Relaxed surfaces of GaPt2Sn2 (P63/mmc)

Miller indices refer to the conventional cell with roughly a = 4.2 Å, c = 13.3 Å. A slab's termination, or an adsorbate's site, needn't be the most stable one. Unless it was free, the lattice is the bulk crystal's, which may come from another functional.

A (10-10) slab (4 Ga, 8 Pt and 8 Sn atoms), relaxed in RPBE:
20
Lattice="4.3373 0 0 0 13.274 0 0 0 21.7925" pbc="T T F"
Ga 0 3.319 7.976
Sn 2.169 7.659 8.213
Sn 2.169 12.252 8.213
Pt 2.169 1.923 8.558
Pt 2.169 4.714 8.558
Sn 0 0.775 9.609
Sn 0 5.862 9.609
Pt 0 8.613 9.752
Pt 0 11.298 9.752
Ga 2.169 9.956 10.785
Ga 2.169 3.319 11.007
Pt 0 1.976 12.04
Pt 0 4.661 12.04
Sn 0 7.412 12.183
Sn 0 12.499 12.183
Pt 2.169 8.56 13.235
Pt 2.169 11.351 13.235
Sn 2.169 1.022 13.579
Sn 2.169 5.615 13.579
Ga 0 9.956 13.816

A (10-10) slab with C added as an adsorbate (1 C, 8 Ga, 16 Pt and 16 Sn atoms), relaxed in RPBE with the first 22 atoms held:
41
Lattice="8.6747 0 0 0 13.274 0 0 0 21.7925" pbc="T T F"
Ga 0 3.319 6.726
Ga 4.337 3.319 6.726
Sn 2.169 7.659 6.963
Sn 6.506 7.659 6.963
Sn 2.169 12.252 6.963
Sn 6.506 12.252 6.963
Pt 2.169 1.923 7.308
Pt 6.506 1.923 7.308
Pt 2.169 4.714 7.308
Pt 6.506 4.714 7.308
Sn 0 0.775 8.359
Sn 4.337 0.775 8.359
Sn 0 5.862 8.359
Sn 4.337 5.862 8.359
Pt 0 8.613 8.502
Pt 4.337 8.613 8.502
Pt 0 11.298 8.502
Pt 4.337 11.298 8.502
Ga 2.169 9.956 9.535
Ga 6.506 9.956 9.535
Ga 2.169 3.319 9.757
Ga 6.506 3.319 9.757
Pt 4.532 1.894 10.805
Pt 4.247 4.647 10.848
Pt 8.284 1.831 10.877
Sn 4.226 7.383 10.921
Sn 8.624 7.376 10.923
Pt 8.672 4.654 10.958
Sn 8.664 12.436 11.002
Sn 4.127 12.487 10.995
C 1.047 3.001 11.529
Pt 2.076 11.069 11.885
Pt 6.427 8.47 11.983
Pt 6.397 11.264 11.98
Pt 2.084 8.37 12.198
Sn 6.422 5.615 12.331
Sn 6.369 0.73 12.53
Sn 2.151 5.703 12.629
Ga 4.278 9.842 12.594
Ga 8.559 9.826 12.616
Sn 2.904 2.73 12.807

A (10-10) slab with C added as an adsorbate (1 C, 8 Ga, 16 Pt and 16 Sn atoms), relaxed in RPBE with the first 22 atoms held:
41
Lattice="8.6747 0 0 0 13.274 0 0 0 21.7925" pbc="T T F"
Ga 0 3.319 6.726
Ga 4.337 3.319 6.726
Sn 2.169 7.659 6.963
Sn 6.506 7.659 6.963
Sn 2.169 12.252 6.963
Sn 6.506 12.252 6.963
Pt 2.169 1.923 7.308
Pt 6.506 1.923 7.308
Pt 2.169 4.714 7.308
Pt 6.506 4.714 7.308
Sn 0 0.775 8.359
Sn 4.337 0.775 8.359
Sn 0 5.862 8.359
Sn 4.337 5.862 8.359
Pt 0 8.613 8.502
Pt 4.337 8.613 8.502
Pt 0 11.298 8.502
Pt 4.337 11.298 8.502
Ga 2.169 9.956 9.535
Ga 6.506 9.956 9.535
Ga 2.169 3.319 9.757
Ga 6.506 3.319 9.757
Pt 0.007 1.947 10.805
Pt 4.314 1.975 10.795
Pt 0.008 4.69 10.805
Pt 4.314 4.662 10.795
Sn 4.186 7.406 10.912
Sn 4.185 12.505 10.912
Sn 0.029 7.533 10.97
Sn 0.028 12.378 10.97
Pt 6.387 8.506 11.947
Pt 6.386 11.405 11.947
Sn 6.483 0.969 12.22
Sn 6.483 5.668 12.219
Pt 2.162 8.524 12.276
Pt 2.161 11.386 12.275
Sn 2.13 1.026 12.393
Sn 2.131 5.611 12.394
Ga 4.373 9.955 12.603
Ga 8.095 9.956 13.136
C 1.365 9.955 13.41

A (10-10) slab (8 Ga, 16 Pt and 16 Sn atoms), relaxed in RPBE with the first 22 atoms held:
40
Lattice="8.6747 0 0 0 13.274 0 0 0 21.7925" pbc="T T F"
Ga 0 3.319 6.726
Ga 4.337 3.319 6.726
Sn 2.169 7.659 6.963
Sn 6.506 7.659 6.963
Sn 2.169 12.252 6.963
Sn 6.506 12.252 6.963
Pt 2.169 1.923 7.308
Pt 6.506 1.923 7.308
Pt 2.169 4.714 7.308
Pt 6.506 4.714 7.308
Sn 0 0.775 8.359
Sn 4.337 0.775 8.359
Sn 0 5.862 8.359
Sn 4.337 5.862 8.359
Pt 0 8.613 8.502
Pt 4.337 8.613 8.502
Pt 0 11.298 8.502
Pt 4.337 11.298 8.502
Ga 2.169 9.956 9.535
Ga 6.506 9.956 9.535
Ga 2.169 3.319 9.757
Ga 6.506 3.319 9.757
Pt 4.36 1.96 10.802
Pt 8.666 1.962 10.804
Pt 0.047 4.65 10.803
Pt 4.281 4.65 10.806
Sn 0.062 7.379 10.935
Sn 4.265 7.379 10.936
Sn 0.185 12.526 11.009
Sn 4.156 12.524 11.009
Pt 6.502 8.523 11.88
Pt 2.169 11.006 11.906
Pt 6.507 11.357 11.869
Sn 6.51 0.905 12.226
Sn 6.502 5.584 12.25
Pt 2.162 8.298 12.303
Sn 2.18 2.408 12.537
Sn 2.163 5.56 12.525
Ga 4.387 9.859 12.557
Ga 8.621 9.86 12.555

A (10-10) slab with CH3 added as an adsorbate (1 C, 8 Ga, 3 H, 16 Pt and 16 Sn atoms), relaxed in RPBE with the first 22 atoms held:
44
Lattice="8.6747 0 0 0 13.274 0 0 0 21.7925" pbc="T T F"
Ga 0 3.319 6.726
Ga 4.337 3.319 6.726
Sn 2.169 7.659 6.963
Sn 6.506 7.659 6.963
Sn 2.169 12.252 6.963
Sn 6.506 12.252 6.963
Pt 2.169 1.923 7.308
Pt 6.506 1.923 7.308
Pt 2.169 4.714 7.308
Pt 6.506 4.714 7.308
Sn 0 0.775 8.359
Sn 4.337 0.775 8.359
Sn 0 5.862 8.359
Sn 4.337 5.862 8.359
Pt 0 8.613 8.502
Pt 4.337 8.613 8.502
Pt 0 11.298 8.502
Pt 4.337 11.298 8.502
Ga 2.169 9.956 9.535
Ga 6.506 9.956 9.535
Ga 2.169 3.319 9.757
Ga 6.506 3.319 9.757
Pt 0 1.97 10.781
Pt 4.337 1.982 10.786
Pt 0 4.667 10.781
Pt 4.337 4.651 10.784
Sn 4.337 7.392 10.926
Sn 0 7.47 10.945
Sn 0 12.441 10.946
Sn 4.337 12.514 10.929
Pt 2.179 8.577 11.938
Pt 6.495 8.577 11.938
Pt 2.175 11.332 11.943
Pt 6.499 11.332 11.943
Sn 2.159 1.003 12.305
Sn 6.516 1.003 12.305
Sn 2.159 5.632 12.303
Sn 6.516 5.632 12.303
Ga 4.337 9.954 12.547
Ga 0 9.953 12.963
C 0 9.914 14.987
H 0 8.866 15.321
H 0.898 10.415 15.373
H 7.776 10.415 15.373

A (10-10) slab with CH3 added as an adsorbate (1 C, 8 Ga, 3 H, 16 Pt and 16 Sn atoms), relaxed in RPBE with the first 22 atoms held:
44
Lattice="8.6747 0 0 0 13.274 0 0 0 21.7925" pbc="T T F"
Ga 0 3.319 6.726
Ga 4.337 3.319 6.726
Sn 2.169 7.659 6.963
Sn 6.506 7.659 6.963
Sn 2.169 12.252 6.963
Sn 6.506 12.252 6.963
Pt 2.169 1.923 7.308
Pt 6.506 1.923 7.308
Pt 2.169 4.714 7.308
Pt 6.506 4.714 7.308
Sn 0 0.775 8.359
Sn 4.337 0.775 8.359
Sn 0 5.862 8.359
Sn 4.337 5.862 8.359
Pt 0 8.613 8.502
Pt 4.337 8.613 8.502
Pt 0 11.298 8.502
Pt 4.337 11.298 8.502
Ga 2.169 9.956 9.535
Ga 6.506 9.956 9.535
Ga 2.169 3.319 9.757
Ga 6.506 3.319 9.757
Pt 4.363 1.983 10.795
Pt 8.648 1.983 10.794
Pt 4.344 4.663 10.779
Pt 8.668 4.663 10.779
Sn 4.357 7.404 10.931
Sn 8.655 7.404 10.931
Sn 4.383 12.499 10.93
Sn 8.628 12.499 10.93
Pt 2.169 8.56 11.944
Pt 2.168 11.358 11.929
Pt 6.506 8.576 11.981
Pt 6.506 11.357 12.05
Sn 2.168 1.008 12.192
Sn 6.506 1.052 12.345
Sn 2.169 5.612 12.297
Sn 6.506 5.578 12.35
Ga 0.01 9.953 12.55
Ga 4.327 9.954 12.55
C 2.168 1.351 14.383
H 2.171 2.432 14.574
H 1.267 0.893 14.808
H 3.066 0.888 14.809

A (10-10) slab (8 Ga, 16 Pt and 16 Sn atoms), relaxed in RPBE with the first 22 atoms held:
40
Lattice="8.6747 0 0 0 13.274 0 0 0 21.7925" pbc="T T F"
Ga 0 3.319 6.726
Ga 4.337 3.319 6.726
Sn 2.169 7.659 6.963
Sn 6.506 7.659 6.963
Sn 2.169 12.252 6.963
Sn 6.506 12.252 6.963
Pt 2.169 1.923 7.308
Pt 6.506 1.923 7.308
Pt 2.169 4.714 7.308
Pt 6.506 4.714 7.308
Sn 0 0.775 8.359
Sn 4.337 0.775 8.359
Sn 0 5.862 8.359
Sn 4.337 5.862 8.359
Pt 0 8.613 8.502
Pt 4.337 8.613 8.502
Pt 0 11.298 8.502
Pt 4.337 11.298 8.502
Ga 2.169 9.956 9.535
Ga 6.506 9.956 9.535
Ga 2.169 3.319 9.757
Ga 6.506 3.319 9.757
Pt 0 1.979 10.784
Pt 4.337 1.979 10.784
Pt 0 4.658 10.784
Pt 4.337 4.658 10.784
Sn 0 7.402 10.931
Sn 4.337 7.402 10.931
Sn 0 12.509 10.931
Sn 4.337 12.509 10.931
Pt 2.169 8.559 11.971
Pt 6.506 8.559 11.971
Pt 2.169 11.352 11.971
Pt 6.506 11.352 11.971
Sn 2.169 1.031 12.328
Sn 6.506 1.031 12.328
Sn 2.169 5.606 12.328
Sn 6.506 5.606 12.328
Ga 0 9.955 12.547
Ga 4.337 9.955 12.546
